Relaxed crystal structures

CuSbTeS (Pnma), relaxed in HSE06:
{"group": "Pnma", "cell": {"a": 6.436, "b": 4.088, "c": 15.184}, "sites": [["Cu", "4c", 0.6872, 0.75, 0.1835], ["Sb", "4c", 0.2608, 0.25, 0.0745], ["Te", "4c", 0.8266, 0.25, 0.0903], ["S", "4c", 0.3298, 0.75, 0.1785]]}

CuAsTeSe (Pnma), relaxed in HSE06:
{"group": "Pnma", "cell": {"a": 6.412, "b": 4.002, "c": 15.313}, "sites": [["Cu", "4c", 0.6794, 0.75, 0.1732], ["As", "4c", 0.2239, 0.25, 0.0781], ["Te", "4c", 0.8164, 0.25, 0.0819], ["Se", "4c", 0.3032, 0.75, 0.1774]]}

CuSbTeSe (Pnma), relaxed in HSE06:
{"group": "Pnma", "cell": {"a": 6.676, "b": 4.125, "c": 15.657}, "sites": [["Cu", "4c", 0.7761, 0.75, 0.1623], ["Sb", "4c", 0.2639, 0.25, 0.0582], ["Se", "4c", 0.888, 0.25, 0.0946], ["Te", "4c", 0.3897, 0.75, 0.1754]]}

Cu2HfTe3 (C2/m), relaxed in HSE06:
{"group": "C2/m", "cell": {"a": 20.183, "b": 4.106, "c": 7.54, "beta": 93.06}, "sites": [["Cu", "4i", 0.4665, 0, 0.3067], ["Cu", "4i", 0.9504, 0, 0.8104], ["Hf", "4i", 0.3364, 0, 0.9301], ["Te", "4i", 0.2478, 0, 0.2267], ["Te", "4i", 0.9115, 0, 0.1334], ["Te", "4i", 0.4081, 0, 0.6183]]}

CuSbTeSe (P3m1), relaxed in HSE06:
{"group": "P3m1", "cell": {"a": 4.225, "c": 6.774}, "sites": [["Sb", "1a", 0, 0, 0], ["Se", "1b", "1/3", "2/3", 0.2074], ["Cu", "1b", "1/3", "2/3", 0.5628], ["Te", "1c", "2/3", "1/3", 0.707]]}

CuSbTeS (P3m1), relaxed in HSE06:
{"group": "P3m1", "cell": {"a": 4.157, "c": 6.6}, "sites": [["Sb", "1a", 0, 0, 0], ["S", "1b", "1/3", "2/3", 0.1919], ["Cu", "1b", "1/3", "2/3", 0.5328], ["Te", "1c", "2/3", "1/3", 0.6997]]}

CuGeSbTeSe2 (R3m), relaxed in HSE06:
{"group": "R3m", "cell": {"a": 4.144, "c": 30.171}, "sites": [["Te", "3a", 0, 0, 0], ["Ge", "3a", "1/3", "2/3", 0.0572], ["Se", "3a", "2/3", "1/3", 0.1102], ["Sb", "3a", 0, 0, 0.168], ["Se", "3a", "1/3", "2/3", 0.2175], ["Cu", "3a", "1/3", "2/3", 0.2972]]}

CuSbTeSe (P63mc), relaxed in HSE06:
{"group": "P6_3mc", "cell": {"a": 4.221, "c": 13.581}, "sites": [["Sb", "2b", "1/3", "2/3", 0], ["Se", "2a", 0, 0, 0.104], ["Cu", "2a", 0, 0, 0.2813], ["Te", "2b", "1/3", "2/3", 0.3538]]}

CuSbTeSe (Cmc21), relaxed in HSE06:
{"group": "Cmc2_1", "cell": {"a": 4.129, "b": 16.501, "c": 6.686}, "sites": [["Cu", "4a", 0, 0.4125, 0.7761], ["Sb", "4a", 0, 0.824, 0.2635], ["Se", "4a", 0, 0.8499, 0.8844], ["Te", "4a", 0, 0.4328, 0.3917]]}

CuSbTeSe (P21/m), relaxed in HSE06:
{"group": "P2_1/m", "cell": {"a": 6.63, "b": 4.146, "c": 15.619, "beta": 88.15}, "sites": [["Cu", "2e", 0.7699, 0.75, 0.1654], ["Sb", "2e", 0.26, 0.25, 0.056], ["Se", "2e", 0.8805, 0.25, 0.0954], ["Te", "2e", 0.3784, 0.75, 0.1732], ["Cu", "2e", 0.2179, 0.75, 0.3269], ["Sb", "2e", 0.765, 0.25, 0.4276], ["Te", "2e", 0.3461, 0.25, 0.41], ["Se", "2e", 0.8545, 0.75, 0.3192]]}
